Relaxed structures: Au5Sn with Cu on 8 of 20 Au sites and Bi on 1 of 4 Sn sites

The cell and atoms relaxed within their starting symmetry. The learned potential PET-MAD chose the sites of any additives.

The crystal (Au12BiCu8Sn3), relaxed in r2SCAN:
24
Lattice="7.3193 0.1941 0.2899 0.8985 7.1547 0.5223 3.6648 3.516 8.1605" pbc="T T T"
Sn 4.484 6.965 0.674
Au 5.266 3.328 1.264
Au 2.744 2.065 1.705
Au 6.747 5.856 1.857
Cu 8.76 7.768 2.281
Au 1.838 5.079 2.85
Cu 6.252 8.199 3.074
Au 7.491 2.858 3.275
Au 4.171 6.552 3.394
Bi 4.122 3.492 4.047
Au 6.504 5.127 4.798
Cu 3.111 8.546 4.829
Sn 8.134 7.379 4.885
Cu 6.303 2.532 5.708
Au 5.462 7.661 5.673
Au 8.763 3.752 5.838
Au 10.24 6.231 6.244
Au 4.97 4.4 7.119
Cu 7.631 5.882 7.255
Cu 9.226 8.444 7.347
Cu 4.333 9.396 7.329
Cu 9.714 4.536 8.201
Au 6.643 8.187 8.332
Sn 4.248 6.817 8.377
